Relaxed crystal structures

Cs7Co7O16 (P-4), relaxed in r2SCAN+U:
{"group": "P-4", "cell": {"a": 8.232, "c": 8.641}, "sites": [["Co", "4h", 0.2714, 0.2409, 0.2669], ["Co", "1c", 0.5, 0.5, 0], ["Co", "2g", 0, 0.5, 0.4781], ["Cs", "1b", 0, 0, 0.5], ["Cs", "2g", 0, 0.5, 0.0182], ["Cs", "4h", 0.2777, 0.2837, 0.7235], ["O", "4h", 0.3794, 0.3692, 0.1292], ["O", "4h", 0.1017, 0.3483, 0.3529], ["O", "4h", 0.4076, 0.1694, 0.4184], ["O", "4h", 0.2072, 0.0673, 0.1779]]}

RbCoO2 (P42/m), relaxed in r2SCAN+U:
{"group": "P4_2/m", "cell": {"a": 5.738, "c": 21.119}, "sites": [["Co", "2e", 0, 0, 0.25], ["Co", "4i", 0, 0.5, 0.1539], ["Co", "4h", 0.5, 0.5, 0.0622], ["Rb", "2f", 0.5, 0.5, 0.25], ["Rb", "4i", 0, 0.5, 0.6604], ["Rb", "4g", 0, 0, 0.074], ["O", "8k", 0.1014, 0.2398, 0.1989], ["O", "8k", 0.2645, 0.6042, 0.114], ["O", "4j", 0.6254, 0.7033, 0]]}

Co3Fe8O16 (P2), relaxed in r2SCAN+U:
{"group": "P2", "cell": {"a": 5.916, "b": 5.947, "c": 8.288, "beta": 88.76}, "sites": [["Co", "1b", 0, 0.75, 0.5], ["Co", "2e", 0.7654, 0.0041, 0.2381], ["Fe", "1c", 0.5, 0.2511, 0], ["Fe", "1d", 0.5, 0.7489, 0.5], ["Fe", "2e", 0.7684, 0.4931, 0.2398], ["Fe", "2e", 0.2508, 0.2474, 0.3814], ["Fe", "2e", 0.2625, 0.7466, 0.1206], ["O", "2e", 0.9833, 0.2456, 0.2702], ["O", "2e", 0.7412, 0.9867, 0.4851], ["O", "2e", 0.0108, 0.7475, 0.7544], ["O", "2e", 0.2706, -0.0035, 0.9847], ["O", "2e", 0.5139, 0.2504, 0.2438], ["O", "2e", 0.7418, 0.5118, 0.4898], ["O", "2e", 0.4838, 0.7468, 0.7413], ["O", "2e", 0.268, 0.4925, 0.9919]]}

Co3Fe8O16 (P2/m), relaxed in r2SCAN+U:
{"group": "P2/m", "cell": {"a": 5.904, "b": 5.98, "c": 8.223, "beta": 88.7}, "sites": [["Co", "1f", 0, 0.5, 0.5], ["Co", "2n", 0.2656, 0.5, 0.1121], ["Fe", "1d", 0.5, 0, 0], ["Fe", "1h", 0.5, 0.5, 0.5], ["Fe", "4o", 0.7711, 0.2469, 0.2387], ["Fe", "2m", 0.2533, 0, 0.3798], ["O", "2m", 0.9849, 0, 0.2671], ["O", "4o", 0.7421, 0.2627, 0.491], ["O", "2n", 0.0073, 0.5, 0.7547], ["O", "4o", 0.2681, 0.2427, 0.9969], ["O", "2m", 0.5216, 0, 0.2441], ["O", "2n", 0.4761, 0.5, 0.744]]}

Cs3Co2O5 (P212121), relaxed in r2SCAN+U:
{"group": "P2_12_12_1", "cell": {"a": 7.797, "b": 9.973, "c": 10.593}, "sites": [["Cs", "4a", 0.0154, 0.1003, 0.3937], ["Cs", "4a", 0.1823, 0.1982, 0.032], ["Cs", "4a", 0.2479, 0.4182, 0.3323], ["Co", "4a", 0.0211, 0.9115, 0.8858], ["Co", "4a", 0.2482, 0.1375, 0.6923], ["O", "4a", 0.0671, 0.248, 0.653], ["O", "4a", 0.0833, 0.8185, 0.2927], ["O", "4a", 0.1419, 0.526, 0.5779], ["O", "4a", 0.1498, 0.9714, 0.7537], ["O", "4a", 0.153, 0.892, 0.0257]]}

Cs3Co2O5 (P212121), relaxed in HSE06:
{"group": "P2_12_12_1", "cell": {"a": 7.807, "b": 10.057, "c": 10.577}, "sites": [["Cs", "4a", 0.0155, 0.0993, 0.3903], ["Cs", "4a", 0.1835, 0.1978, 0.0325], ["Cs", "4a", 0.25, 0.4161, 0.3327], ["Co", "4a", 0.0222, 0.9119, 0.8854], ["Co", "4a", 0.2454, 0.1383, 0.6904], ["O", "4a", 0.0656, 0.2492, 0.6513], ["O", "4a", 0.0871, 0.8198, 0.2905], ["O", "4a", 0.1402, 0.5233, 0.5783], ["O", "4a", 0.1468, 0.9724, 0.7524], ["O", "4a", 0.1571, 0.8954, 0.0229]]}

Cs3Co2O5 (P212121), relaxed in r2SCAN+U:
{"group": "P2_12_12_1", "cell": {"a": 9.313, "b": 9.162, "c": 9.289}, "sites": [["Cs", "4a", 0.1069, 0.3265, 0.4547], ["Cs", "4a", 0.5056, 0.8687, 0.3252], ["Cs", "4a", 0.0715, 0.4617, 0.0609], ["Co", "4a", 0.1994, 0.0927, 0.1589], ["Co", "4a", 0.6788, 0.7582, 0.6879], ["O", "4a", 0.3072, 0.1531, 0.2995], ["O", "4a", 0.7799, 0.9148, 0.7194], ["O", "4a", 0.0187, 0.1693, 0.1748], ["O", "4a", 0.1838, -0.107, 0.1797], ["O", "4a", 0.2789, 0.1687, -0.0042]]}
